Relaxed surfaces of Np2NiC2 (I4/mmm)

Miller indices refer to the conventional cell with roughly a = 3.5 Å, c = 11.8 Å. A slab's termination, or an adsorbate's site, needn't be the most stable one. Unless it was free, the lattice is the bulk crystal's, which may come from another functional.

A (110) slab (6 C, 3 Ni and 6 Np atoms, net moment 18 μB), relaxed in RPBE:
15
Lattice="5.018 0 0 -2.509 5.941 0 0 0 20.318" pbc="T T F"
Ni 2.509 0 7.748
Np 0 1.743 7.682
C 2.509 1.954 7.725
C 0 3.987 7.725
Np 2.509 4.198 7.682
Ni 0 0 10.159
Np 2.509 1.694 10.159
C 0 1.938 10.159
C 2.509 4.003 10.159
Np 0 4.247 10.159
Ni 2.509 0 12.57
Np 0 1.743 12.636
C 2.509 1.954 12.593
C 0 3.987 12.593
Np 2.509 4.198 12.636

A (110) slab with N added as an adsorbate (6 C, 1 N, 3 Ni and 6 Np atoms, net moment 17 μB), relaxed in RPBE with the first 10 atoms held:
16
Lattice="5.018 0 0 -2.509 5.941 0 0 0 20.318" pbc="T T F"
Np 0 1.743 6.432
Np 2.509 4.198 6.432
Ni 2.509 0 6.498
C 2.509 1.954 6.475
C 0 3.987 6.475
Ni 0 0 8.909
Np 2.509 1.694 8.909
C 0 1.938 8.909
C 2.509 4.003 8.909
Np 0 4.247 8.909
Ni 2.493 0.079 11.167
C -0.019 4.118 11.237
C 2.484 1.965 11.318
Np -0.018 1.656 11.372
Np 2.505 4.119 11.561
N -0.121 3.525 12.46

A (110) slab with N added as an adsorbate (6 C, 1 N, 3 Ni and 6 Np atoms, net moment 15 μB), relaxed in RPBE with the first 10 atoms held:
16
Lattice="5.018 0 0 -2.509 5.941 0 0 0 20.318" pbc="T T F"
Np 0 1.743 6.432
Np 2.509 4.198 6.432
Ni 2.509 0 6.498
C 2.509 1.954 6.475
C 0 3.987 6.475
Ni 0 0 8.909
Np 2.509 1.694 8.909
C 0 1.938 8.909
C 2.509 4.003 8.909
Np 0 4.247 8.909
C 2.444 1.948 11.249
C -0.065 3.993 11.249
Ni 2.298 0 11.386
Np -0.059 1.765 11.443
Np 2.45 4.176 11.443
N 0.518 0 12.335
